Relaxed structures from a DFT study of the Σ49 (853)[-111] symmetric tilt grain boundary in fcc Cu

They can include metastable forms and reference structures, such as a clean host or a free molecule. Learned potentials proposed many of the starting structures, and made any amorphous part.

One form of the boundary (Cu128), relaxed in r2SCAN:
128
Lattice="6.1932 0 0 2.0644 10.2183 0 0 0 23.632" pbc="T T T"
Cu 4.408 9.602 0.038
Cu 6.426 3.219 0.232
Cu 4.445 7.099 0.444
Cu 0.244 0.724 0.592
Cu 4.386 4.614 0.768
Cu 2.365 8.478 0.994
Cu 4.358 2.117 1.107
Cu 2.369 5.998 1.311
Cu 6.46 9.811 1.514
Cu 2.297 3.444 1.666
Cu 6.51 7.31 1.888
Cu 2.302 0.928 1.994
Cu 6.439 4.828 2.155
Cu 4.414 8.647 2.417
Cu 6.427 2.267 2.555
Cu 4.436 6.203 2.861
Cu 2.293 10.027 3.024
Cu 4.342 3.68 3.134
Cu 4.38 1.187 3.426
Cu 2.393 7.57 3.391
Cu 2.329 5.082 3.542
Cu 6.444 8.816 3.865
Cu 2.295 2.428 3.984
Cu 6.487 6.372 4.249
Cu 4.348 10.19 4.31
Cu 6.443 3.846 4.381
Cu 0.301 1.387 5.132
Cu 4.495 7.809 5.136
Cu 4.455 5.246 5.242
Cu 4.329 2.69 5.506
Cu 2.21 9.024 5.482
Cu 4.358 0.25 5.612
Cu 2.37 6.561 5.645
Cu 2.341 4.113 5.666
Cu 6.086 3.941 6.679
Cu 6.118 6.43 6.68
Cu 4.011 10.17 6.66
Cu 1.714 2.343 7.032
Cu 5.938 8.783 7.161
Cu 3.831 1.271 7.647
Cu 1.803 5.179 7.636
Cu 1.865 7.669 7.725
Cu 3.829 3.758 7.782
Cu 8.001 10.154 7.83
Cu 3.965 6.305 7.912
Cu 5.865 2.358 8.483
Cu 3.888 8.716 8.611
Cu 5.869 4.905 8.875
Cu 1.748 0.955 9.026
Cu 5.954 7.349 9.131
Cu 1.746 3.474 9.349
Cu 5.949 9.866 9.483
Cu 1.812 6.093 9.785
Cu 3.808 2.193 9.913
Cu 1.829 8.583 10.032
Cu 3.812 4.689 10.186
Cu 5.895 0.813 10.413
Cu 3.899 7.165 10.545
Cu 5.873 3.31 10.813
Cu 3.881 9.665 10.98
Cu 5.923 5.821 11.175
Cu 1.751 1.95 11.356
Cu 5.962 8.324 11.472
Cu 1.774 4.453 11.671
Cu 3.85 0.616 11.854
Cu 1.832 6.999 12.048
Cu 3.813 3.12 12.26
Cu 8.014 9.494 12.408
Cu 3.872 5.604 12.584
Cu 5.893 1.741 12.81
Cu 3.9 8.101 12.923
Cu 5.889 4.22 13.127
Cu 1.798 0.407 13.33
Cu 5.96 6.774 13.482
Cu 1.748 2.908 13.704
Cu 5.955 9.29 13.81
Cu 1.819 5.39 13.971
Cu 3.844 1.572 14.233
Cu 1.83 7.951 14.371
Cu 3.822 4.015 14.677
Cu 5.965 0.191 14.84
Cu 3.915 6.538 14.95
Cu 5.864 2.648 15.207
Cu 3.878 9.031 15.242
Cu 5.929 5.136 15.358
Cu 1.814 1.402 15.681
Cu 5.963 7.79 15.8
Cu 3.91 0.028 16.126
Cu 1.771 3.846 16.065
Cu 1.815 6.372 16.197
Cu 7.957 8.832 16.948
Cu 3.762 2.41 16.952
Cu 3.803 4.972 17.058
Cu 6.047 1.194 17.298
Cu 3.928 7.528 17.322
Cu 3.9 9.968 17.428
Cu 5.888 3.658 17.461
Cu 5.916 6.105 17.482
Cu 4.247 0.048 18.476
Cu 2.139 3.789 18.497
Cu 2.172 6.277 18.495
Cu 6.544 7.876 18.849
Cu 2.319 1.436 18.977
Cu 6.393 2.549 19.541
Cu 6.454 5.039 19.452
Cu 4.427 8.948 19.463
Cu 0.257 0.065 19.646
Cu 4.428 6.46 19.598
Cu 4.292 3.914 19.728
Cu 2.393 7.86 20.299
Cu 4.37 1.502 20.427
Cu 2.389 5.313 20.691
Cu 6.51 9.263 20.842
Cu 2.303 2.87 20.947
Cu 6.512 6.745 21.165
Cu 2.309 0.352 21.299
Cu 6.445 4.125 21.601
Cu 4.449 8.026 21.729
Cu 6.428 1.635 21.848
Cu 4.445 5.529 22.002
Cu 2.363 9.405 22.229
Cu 4.358 3.054 22.361
Cu 2.385 6.909 22.629
Cu 4.377 0.553 22.796
Cu 2.334 4.397 22.991
Cu 6.506 8.268 23.172
Cu 2.295 1.894 23.288
Cu 6.484 5.765 23.487

One form of the boundary (Cu128), relaxed in r2SCAN:
128
Lattice="6.1932 0 0 2.0644 10.2183 0 0 0 23.6793" pbc="T T T"
Cu 2.909 3.443 0.153
Cu 7.075 7.33 0.327
Cu 2.907 0.97 0.448
Cu 7.05 4.829 0.611
Cu 5.003 8.692 0.805
Cu 0.821 2.304 0.958
Cu 4.996 6.156 1.205
Cu 2.919 10.02 1.345
Cu 4.973 3.652 1.519
Cu 2.942 7.549 1.725
Cu 4.966 1.176 1.862
Cu 2.914 5.043 2.071
Cu 7.063 8.899 2.28
Cu 2.892 2.509 2.451
Cu 7.063 6.38 2.657
Cu 2.912 0.021 2.797
Cu 0.831 3.873 2.951
Cu 5.004 7.75 3.137
Cu 0.831 1.366 3.314
Cu 4.983 5.226 3.515
Cu 2.924 9.09 3.744
Cu 4.945 2.708 3.885
Cu 2.922 6.621 4.09
Cu 4.967 0.251 4.245
Cu 2.899 4.115 4.36
Cu 7.087 7.957 4.637
Cu 2.892 1.557 4.804
Cu 7.044 5.406 5.007
Cu 4.968 9.277 5.14
Cu 0.802 2.922 5.283
Cu 4.991 6.832 5.426
Cu 0.817 0.429 5.683
Cu 4.986 4.238 5.828
Cu 2.96 8.215 6.311
Cu 4.919 1.811 6.392
Cu 2.929 5.691 6.412
Cu 7.047 9.552 6.547
Cu 2.869 3.234 6.594
Cu 7.114 6.945 6.93
Cu 2.848 0.464 7.14
Cu 0.919 4.488 7.484
Cu 5.109 8.3 7.535
Cu 0.922 1.984 7.556
Cu 5.058 5.816 7.563
Cu 3.281 2.211 8.621
Cu 7.445 8.541 8.643
Cu 5.284 0.79 8.73
Cu 3.207 4.666 8.691
Cu 3.263 7.146 8.806
Cu 5.401 3.371 8.993
Cu 3.388 9.733 9.041
Cu 5.354 5.805 9.795
Cu 1.176 1.936 9.888
Cu 5.347 8.292 9.945
Cu 1.194 4.435 10.079
Cu 3.256 0.523 10.302
Cu 7.429 6.936 10.462
Cu 3.254 3.157 10.766
Cu 7.432 9.499 10.832
Cu 3.253 5.633 11.02
Cu 5.287 1.757 11.144
Cu 3.285 8.13 11.254
Cu 5.338 4.211 11.588
Cu 1.204 0.368 11.741
Cu 5.348 6.776 11.992
Cu 1.183 2.888 12.167
Cu 5.351 9.248 12.287
Cu 1.208 5.389 12.451
Cu 3.254 1.527 12.645
Cu 7.437 7.914 12.798
Cu 3.262 4.062 13.045
Cu 5.339 0.198 13.185
Cu 3.285 6.566 13.358
Cu 5.316 2.67 13.565
Cu 3.292 9.043 13.702
Cu 5.343 5.175 13.91
Cu 1.194 1.32 14.12
Cu 5.366 7.709 14.29
Cu 1.195 3.838 14.497
Cu 5.345 10.197 14.637
Cu 7.427 6.345 14.79
Cu 3.253 2.469 14.977
Cu 7.426 8.853 15.154
Cu 3.275 4.992 15.355
Cu 5.333 1.128 15.584
Cu 3.312 7.51 15.724
Cu 5.336 3.597 15.93
Cu 3.291 9.967 16.084
Cu 5.359 6.104 16.199
Cu 1.171 2.262 16.477
Cu 5.366 8.661 16.643
Cu 1.214 4.812 16.847
Cu 3.29 0.942 16.98
Cu 7.456 7.296 17.122
Cu 3.266 3.387 17.266
Cu 7.441 9.789 17.523
Cu 3.272 5.98 17.668
Cu 5.298 2.003 18.151
Cu 3.339 8.407 18.232
Cu 5.329 4.528 18.252
Cu 1.211 0.666 18.387
Cu 5.388 6.984 18.434
Cu 1.143 3.273 18.77
Cu 5.409 9.755 18.98
Cu 7.339 5.731 19.324
Cu 3.149 1.919 19.375
Cu 3.2 4.402 19.403
Cu 7.336 8.235 19.396
Cu 0.813 1.678 20.483
Cu 5.051 5.552 20.53
Cu 4.977 8.008 20.461
Cu 4.995 3.072 20.646
Cu 2.974 9.428 20.57
Cu 2.857 6.847 20.833
Cu 4.869 0.485 20.88
Cu 2.904 4.414 21.635
Cu 7.082 8.282 21.728
Cu 2.911 1.927 21.785
Cu 7.063 5.784 21.919
Cu 5.002 9.695 22.142
Cu 0.828 3.282 22.302
Cu 5.004 7.061 22.605
Cu 0.826 0.719 22.672
Cu 5.004 4.585 22.86
Cu 2.971 8.461 22.983
Cu 4.973 2.088 23.094
Cu 2.919 6.007 23.428
Cu 7.054 9.85 23.581

One form of the boundary (Cu130), relaxed in r2SCAN:
130
Lattice="6.1932 0 0 2.0644 10.2183 0 0 0 24.0166" pbc="T T T"
Cu 1.887 6.983 0.045
Cu 3.953 0.593 0.276
Cu 1.887 4.445 0.429
Cu 6.019 8.312 0.623
Cu 1.886 1.949 0.765
Cu 6.01 5.81 0.952
Cu 3.954 9.673 1.096
Cu 6.014 3.289 1.324
Cu 3.955 7.167 1.486
Cu 6.018 0.796 1.72
Cu 3.933 4.644 1.875
Cu 1.885 8.552 2.058
Cu 3.943 2.178 2.235
Cu 1.884 6.049 2.339
Cu 6.05 9.88 2.617
Cu 1.877 3.489 2.786
Cu 6.018 7.343 2.985
Cu 1.873 0.988 3.107
Cu 5.981 4.857 3.272
Cu 3.959 8.764 3.398
Cu 5.99 2.354 3.673
Cu 3.968 6.174 3.807
Cu 8.124 10.142 4.284
Cu 3.904 3.744 4.374
Cu 1.904 7.623 4.386
Cu 3.956 1.26 4.524
Cu 1.857 5.168 4.575
Cu 6.089 8.877 4.914
Cu 1.833 2.394 5.116
Cu 2.014 0.013 5.509
Cu 6.102 3.916 5.534
Cu 6.091 6.422 5.456
Cu 4.033 7.752 5.539
Cu 4.349 0.257 6.622
Cu 2.264 4.138 6.598
Cu 4.267 2.721 6.706
Cu 2.183 6.598 6.666
Cu 2.231 9.077 6.781
Cu 0.298 1.444 7.009
Cu 4.379 5.304 6.955
Cu 4.32 7.734 7.771
Cu 2.247 0.003 7.926
Cu 6.351 3.865 7.86
Cu 6.36 6.366 8.048
Cu 2.231 2.45 8.279
Cu 6.394 8.863 8.431
Cu 2.233 5.09 8.737
Cu 4.33 1.205 8.81
Cu 2.22 7.563 8.998
Cu 4.265 3.689 9.108
Cu 2.245 10.056 9.232
Cu 4.313 6.145 9.561
Cu 6.369 2.289 9.702
Cu 4.304 8.705 9.971
Cu 6.356 4.818 10.125
Cu 2.244 0.957 10.277
Cu 6.365 7.321 10.42
Cu 2.235 3.457 10.619
Cu 6.388 9.834 10.768
Cu 2.24 5.994 11.017
Cu 4.304 2.124 11.142
Cu 2.236 8.495 11.341
Cu 4.298 4.608 11.523
Cu 0.181 0.745 11.683
Cu 4.307 7.117 11.895
Cu 6.37 3.236 12.054
Cu 4.304 9.626 12.284
Cu 6.371 5.774 12.438
Cu 2.238 1.907 12.631
Cu 6.371 8.269 12.773
Cu 2.248 4.409 12.96
Cu 4.304 0.546 13.105
Cu 2.243 6.93 13.332
Cu 4.302 3.051 13.494
Cu 2.24 9.422 13.728
Cu 4.324 5.574 13.884
Cu 6.373 1.667 14.066
Cu 4.315 8.04 14.243
Cu 6.374 4.17 14.348
Cu 2.208 0.339 14.626
Cu 6.38 6.729 14.794
Cu 2.24 2.875 14.993
Cu 6.384 9.23 15.115
Cu 2.276 5.361 15.281
Cu 4.299 1.454 15.406
Cu 2.268 7.864 15.682
Cu 4.29 4.045 15.816
Cu 0.134 0.076 16.292
Cu 6.353 2.595 16.394
Cu 4.354 6.475 16.383
Cu 4.302 8.958 16.533
Cu 6.401 5.051 16.583
Cu 2.169 1.341 16.922
Cu 6.425 7.824 17.124
Cu 4.225 2.466 17.548
Cu 2.167 3.796 17.465
Cu 2.155 6.302 17.543
Cu 6.243 10.205 17.518
Cu 5.993 6.08 18.606
Cu 3.909 9.962 18.63
Cu 6.074 3.621 18.675
Cu 3.991 7.497 18.714
Cu 6.026 1.141 18.789
Cu 3.878 4.914 18.963
Cu 7.96 8.774 19.017
Cu 3.937 2.484 19.779
Cu 1.907 6.353 19.868
Cu 6.011 10.216 19.934
Cu 1.897 3.853 20.056
Cu 6.027 7.768 20.287
Cu 1.864 1.355 20.439
Cu 6.025 5.128 20.746
Cu 3.927 9.013 20.819
Cu 6.038 2.655 21.006
Cu 3.993 6.529 21.116
Cu 6.013 0.162 21.24
Cu 3.944 4.074 21.569
Cu 1.889 7.929 21.711
Cu 3.953 1.514 21.979
Cu 1.901 5.401 22.133
Cu 6.014 9.262 22.285
Cu 1.893 2.898 22.428
Cu 6.023 6.761 22.627
Cu 1.87 0.385 22.776
Cu 6.018 4.224 23.025
Cu 3.954 8.095 23.151
Cu 6.022 1.723 23.349
Cu 3.959 5.611 23.531
Cu 8.077 9.473 23.691
Cu 3.951 3.101 23.903

One form of the boundary (Cu132), relaxed in r2SCAN:
132
Lattice="6.1932 0 0 2.0644 10.2183 0 0 0 24.3637" pbc="T T T"
Cu 1.909 7.232 0.141
Cu 3.939 0.866 0.289
Cu 1.882 4.731 0.437
Cu 6.038 8.583 0.674
Cu 1.859 2.236 0.792
Cu 6.026 6.098 1.02
Cu 3.957 9.943 1.187
Cu 5.988 3.603 1.348
Cu 3.979 7.434 1.605
Cu 5.997 1.078 1.735
Cu 3.947 4.946 1.951
Cu 1.901 8.797 2.126
Cu 3.912 2.444 2.254
Cu 1.909 6.307 2.446
Cu 6.026 10.142 2.632
Cu 1.874 3.806 2.765
Cu 1.857 1.267 3.148
Cu 6.035 7.627 3.068
Cu 5.989 5.18 3.362
Cu 3.973 9.028 3.53
Cu 5.975 2.694 3.617
Cu 3.994 6.488 4.026
Cu 6.035 0.114 4.123
Cu 3.923 4.005 4.368
Cu 1.907 7.835 4.487
Cu 3.916 1.472 4.572
Cu 1.856 5.386 4.704
Cu 1.882 2.805 5.026
Cu 6.065 9.18 4.968
Cu 1.873 0.422 5.672
Cu 5.995 4.292 5.663
Cu 6.062 6.763 5.689
Cu 6 1.841 5.824
Cu 4.02 8.189 5.786
Cu 1.961 9.21 6.596
Cu 3.985 2.85 6.746
Cu 4.108 0.424 6.827
Cu 2.002 4.295 6.796
Cu 2.249 6.744 6.776
Cu 4.273 5.187 7.221
Cu 6.345 1.011 7.893
Cu 4.455 7.45 7.917
Cu 6.217 3.503 7.959
Cu 6.467 6.029 8.136
Cu 4.23 9.875 8.076
Cu 2.203 2.252 8.397
Cu 6.483 8.664 8.481
Cu 2.27 4.814 8.998
Cu 4.238 0.92 9.14
Cu 2.3 7.286 9.18
Cu 4.245 3.4 9.35
Cu 2.237 9.689 9.654
Cu 4.365 5.878 9.753
Cu 6.333 2.066 10.031
Cu 4.357 8.418 10.142
Cu 6.364 4.539 10.289
Cu 2.198 0.694 10.47
Cu 6.422 7.058 10.544
Cu 2.224 3.176 10.85
Cu 6.374 9.539 11.019
Cu 2.261 5.706 11.233
Cu 4.272 1.847 11.431
Cu 2.271 8.179 11.579
Cu 4.298 4.33 11.75
Cu 0.165 0.478 11.957
Cu 4.349 6.835 12.091
Cu 6.349 2.986 12.323
Cu 4.319 9.352 12.471
Cu 6.375 5.488 12.619
Cu 2.219 1.636 12.856
Cu 6.398 7.982 12.974
Cu 2.232 4.12 13.202
Cu 4.301 0.275 13.368
Cu 2.27 6.615 13.53
Cu 4.279 2.784 13.786
Cu 2.261 9.14 13.917
Cu 4.311 5.273 14.133
Cu 6.357 1.421 14.308
Cu 4.345 7.775 14.436
Cu 6.349 3.911 14.628
Cu 2.232 0.076 14.814
Cu 6.384 6.412 14.947
Cu 2.223 2.592 15.25
Cu 6.4 8.951 15.33
Cu 2.268 5.038 15.543
Cu 4.285 1.19 15.712
Cu 2.282 7.524 15.799
Cu 4.264 3.73 16.208
Cu 2.223 10.104 16.305
Cu 4.334 6.213 16.55
Cu 6.351 2.383 16.669
Cu 4.342 8.746 16.754
Cu 6.402 4.832 16.885
Cu 2.192 1.038 17.15
Cu 6.375 7.413 17.208
Cu 2.263 5.927 17.845
Cu 2.196 3.455 17.871
Cu 6.385 9.796 17.854
Cu 4.237 2.029 17.968
Cu 2.258 8.378 18.006
Cu 6.297 1.008 18.778
Cu 4.273 7.368 18.928
Cu 6.009 3.474 18.958
Cu 6.255 5.923 18.978
Cu 4.15 9.795 19.009
Cu 3.984 5.031 19.403
Cu 3.803 2.769 20.099
Cu 2.041 6.715 20.141
Cu 1.912 9.208 20.074
Cu 4.027 0.343 20.258
Cu 1.79 4.189 20.318
Cu 6.054 7.966 20.579
Cu 1.775 1.554 20.662
Cu 5.987 5.404 21.18
Cu 4.02 9.298 21.322
Cu 5.957 2.932 21.362
Cu 4.013 6.818 21.532
Cu 6.02 0.529 21.836
Cu 3.893 4.34 21.935
Cu 1.925 8.152 22.213
Cu 3.901 1.801 22.324
Cu 1.894 5.68 22.471
Cu 1.836 3.16 22.726
Cu 6.059 9.525 22.652
Cu 6.033 7.042 23.032
Cu 1.883 0.679 23.201
Cu 5.997 4.512 23.415
Cu 3.985 8.371 23.613
Cu 5.986 2.039 23.761
Cu 3.96 5.888 23.932
Cu 8.092 9.74 24.139
Cu 3.908 3.384 24.273

The cleaved cell (Cu128), relaxed in r2SCAN:
128
Lattice="6.1932 0 0 2.0644 10.2183 0 0 0 36.632" pbc="T T F"
Cu 5.943 3.972 6.89
Cu 1.822 0.114 7.051
Cu 5.956 6.448 7.202
Cu 1.78 2.594 7.337
Cu 5.912 8.949 7.503
Cu 1.788 5.093 7.653
Cu 3.844 1.25 7.809
Cu 1.786 7.611 7.974
Cu 3.829 3.744 8.144
Cu 7.965 10.095 8.309
Cu 3.834 6.235 8.474
Cu 5.877 2.343 8.682
Cu 3.832 8.707 8.848
Cu 5.88 4.883 9.105
Cu 1.76 1.029 9.271
Cu 5.907 7.402 9.435
Cu 1.77 3.534 9.626
Cu 5.917 9.908 9.791
Cu 1.798 6.047 9.965
Cu 3.839 2.187 10.162
Cu 1.803 8.548 10.324
Cu 3.84 4.679 10.524
Cu 5.908 0.823 10.695
Cu 3.868 7.177 10.857
Cu 5.898 3.307 11.059
Cu 3.865 9.681 11.229
Cu 5.929 5.826 11.413
Cu 1.773 1.964 11.606
Cu 5.942 8.335 11.757
Cu 1.782 4.464 11.944
Cu 3.854 0.624 12.134
Cu 1.818 6.979 12.298
Cu 3.829 3.114 12.531
Cu 8.007 9.489 12.68
Cu 3.875 5.608 12.874
Cu 5.902 1.742 13.073
Cu 3.886 8.11 13.198
Cu 5.897 4.224 13.381
Cu 1.797 0.41 13.589
Cu 5.956 6.771 13.74
Cu 1.756 2.907 13.961
Cu 5.948 9.292 14.082
Cu 1.818 5.39 14.244
Cu 3.849 1.571 14.506
Cu 1.824 7.944 14.63
Cu 3.826 4.013 14.941
Cu 5.962 0.187 15.102
Cu 3.915 6.538 15.22
Cu 5.871 2.648 15.464
Cu 3.871 9.032 15.512
Cu 5.928 5.134 15.62
Cu 1.814 1.4 15.942
Cu 5.961 7.788 16.062
Cu 1.772 3.843 16.328
Cu 3.906 0.025 16.396
Cu 1.813 6.374 16.465
Cu 3.762 2.407 17.224
Cu 7.952 8.83 17.22
Cu 3.801 4.971 17.326
Cu 6.041 1.194 17.56
Cu 3.926 7.532 17.588
Cu 5.888 3.655 17.724
Cu 5.914 6.104 17.744
Cu 3.894 9.975 17.697
Cu 4.251 0.039 18.742
Cu 2.143 3.782 18.762
Cu 2.172 6.273 18.757
Cu 6.544 7.866 19.117
Cu 2.334 1.431 19.25
Cu 6.458 5.034 19.709
Cu 4.431 8.944 19.723
Cu 6.408 2.544 19.803
Cu 0.267 0.058 19.91
Cu 4.431 6.452 19.851
Cu 4.302 3.898 19.99
Cu 2.397 7.849 20.563
Cu 4.391 1.49 20.695
Cu 2.394 5.299 20.948
Cu 6.519 9.252 21.106
Cu 2.327 2.858 21.223
Cu 6.515 6.73 21.433
Cu 2.328 0.343 21.57
Cu 6.465 4.118 21.865
Cu 4.451 8.018 21.985
Cu 6.457 1.632 22.113
Cu 4.455 5.514 22.249
Cu 2.373 9.397 22.489
Cu 4.387 3.037 22.633
Cu 2.383 6.885 22.888
Cu 4.404 0.545 23.06
Cu 2.354 4.386 23.254
Cu 6.503 8.26 23.426
Cu 2.327 1.891 23.568
Cu 6.488 5.753 23.763
Cu 4.421 9.609 23.934
Cu 6.463 3.22 24.137
Cu 4.436 7.092 24.305
Cu 0.279 0.732 24.483
Cu 4.416 4.6 24.642
Cu 2.364 8.458 24.854
Cu 4.398 2.1 25.02
Cu 2.357 5.958 25.222
Cu 6.478 9.812 25.402
Cu 2.338 3.447 25.578
Cu 6.483 7.312 25.766
Cu 2.334 0.954 25.925
Cu 6.464 4.811 26.101
Cu 4.416 8.673 26.288
Cu 6.466 2.309 26.473
Cu 4.419 6.173 26.651
Cu 2.342 10.031 26.83
Cu 4.399 3.671 26.99
Cu 2.329 7.532 27.187
Cu 4.38 1.163 27.351
Cu 2.309 5.015 27.528
Cu 6.445 8.838 27.776
Cu 2.308 2.474 27.95
Cu 6.45 6.366 28.148
Cu 2.323 0.004 28.306
Cu 6.453 3.876 28.481
Cu 4.399 7.74 28.641
Cu 6.465 1.378 28.819
Cu 4.407 5.226 28.971
Cu 2.333 9.08 29.121
Cu 4.402 2.73 29.282
Cu 2.377 6.578 29.423
Cu 4.433 0.248 29.57
Cu 2.37 4.102 29.742

The cleaved cell (Cu128), relaxed in r2SCAN:
128
Lattice="6.1932 0 0 2.0644 10.2183 0 0 0 36.632" pbc="T T F"
Cu 3.881 5.268 6.723
Cu 5.913 3.97 7.202
Cu 1.799 0.112 7.398
Cu 5.904 6.444 7.509
Cu 1.762 2.596 7.668
Cu 5.891 8.939 7.848
Cu 1.769 5.092 7.972
Cu 3.831 1.225 8.16
Cu 1.764 7.597 8.298
Cu 3.813 3.695 8.515
Cu 7.948 10.082 8.659
Cu 3.809 6.266 8.879
Cu 5.876 2.334 9.026
Cu 3.816 8.718 9.21
Cu 5.883 4.872 9.462
Cu 1.749 1.026 9.617
Cu 5.904 7.391 9.78
Cu 1.753 3.527 9.975
Cu 5.906 9.895 10.144
Cu 1.776 6.036 10.32
Cu 3.827 2.179 10.509
Cu 1.792 8.534 10.669
Cu 3.824 4.67 10.877
Cu 5.898 0.81 11.046
Cu 3.856 7.171 11.213
Cu 5.882 3.295 11.41
Cu 3.854 9.678 11.583
Cu 5.911 5.819 11.768
Cu 1.76 1.957 11.956
Cu 5.931 8.326 12.108
Cu 1.765 4.454 12.299
Cu 3.842 0.618 12.482
Cu 1.803 6.969 12.651
Cu 3.815 3.106 12.884
Cu 7.995 9.479 13.03
Cu 3.86 5.598 13.227
Cu 5.89 1.733 13.426
Cu 3.873 8.102 13.549
Cu 5.882 4.215 13.73
Cu 1.783 0.403 13.94
Cu 5.942 6.764 14.094
Cu 1.742 2.898 14.314
Cu 5.934 9.285 14.431
Cu 1.803 5.381 14.598
Cu 3.834 1.562 14.856
Cu 1.811 7.934 14.982
Cu 3.811 4.003 15.294
Cu 5.947 0.178 15.453
Cu 3.9 6.53 15.572
Cu 5.856 2.641 15.814
Cu 3.857 9.025 15.863
Cu 5.913 5.125 15.969
Cu 1.799 1.391 16.295
Cu 5.946 7.781 16.413
Cu 3.89 0.018 16.747
Cu 1.757 3.835 16.68
Cu 1.797 6.366 16.817
Cu 3.747 2.4 17.574
Cu 7.938 8.821 17.565
Cu 3.787 4.961 17.676
Cu 6.023 1.184 17.907
Cu 3.912 7.522 17.939
Cu 5.873 3.644 18.075
Cu 5.899 6.093 18.093
Cu 3.877 9.965 18.05
Cu 4.24 0.025 19.093
Cu 2.131 3.771 19.113
Cu 2.16 6.261 19.109
Cu 6.534 7.852 19.467
Cu 2.326 1.421 19.599
Cu 6.446 5.024 20.061
Cu 4.42 8.93 20.073
Cu 6.399 2.534 20.154
Cu 4.418 6.439 20.202
Cu 0.256 0.047 20.259
Cu 4.291 3.886 20.337
Cu 2.386 7.837 20.912
Cu 4.382 1.478 21.044
Cu 2.385 5.286 21.299
Cu 6.508 9.241 21.454
Cu 2.317 2.846 21.574
Cu 6.504 6.719 21.783
Cu 2.317 0.332 21.918
Cu 6.458 4.108 22.217
Cu 4.44 8.007 22.333
Cu 6.447 1.621 22.462
Cu 4.445 5.503 22.602
Cu 2.362 9.385 22.838
Cu 4.38 3.027 22.982
Cu 2.372 6.873 23.236
Cu 4.391 0.536 23.408
Cu 2.348 4.377 23.606
Cu 6.489 8.25 23.772
Cu 2.318 1.882 23.917
Cu 6.481 5.743 24.112
Cu 4.408 9.598 24.281
Cu 6.458 3.211 24.491
Cu 4.422 7.081 24.654
Cu 0.267 0.722 24.829
Cu 4.411 4.589 24.996
Cu 2.351 8.443 25.201
Cu 4.39 2.094 25.368
Cu 2.347 5.943 25.576
Cu 6.464 9.804 25.746
Cu 2.331 3.441 25.933
Cu 6.469 7.304 26.107
Cu 2.321 0.945 26.268
Cu 6.466 4.805 26.455
Cu 4.404 8.665 26.634
Cu 6.462 2.301 26.821
Cu 4.403 6.165 26.993
Cu 2.329 10.015 27.167
Cu 4.378 3.666 27.341
Cu 2.317 7.512 27.53
Cu 4.362 1.15 27.69
Cu 2.307 4.971 27.943
Cu 6.435 8.827 28.119
Cu 2.309 2.499 28.312
Cu 6.449 6.355 28.48
Cu 2.318 0.009 28.651
Cu 6.454 3.873 28.806
Cu 4.397 7.73 28.986
Cu 6.465 1.358 29.14
Cu 4.393 5.213 29.282
Cu 2.335 9.078 29.46
Cu 4.433 2.713 29.581
Cu 2.369 6.597 29.745
Cu 4.432 0.239 29.909
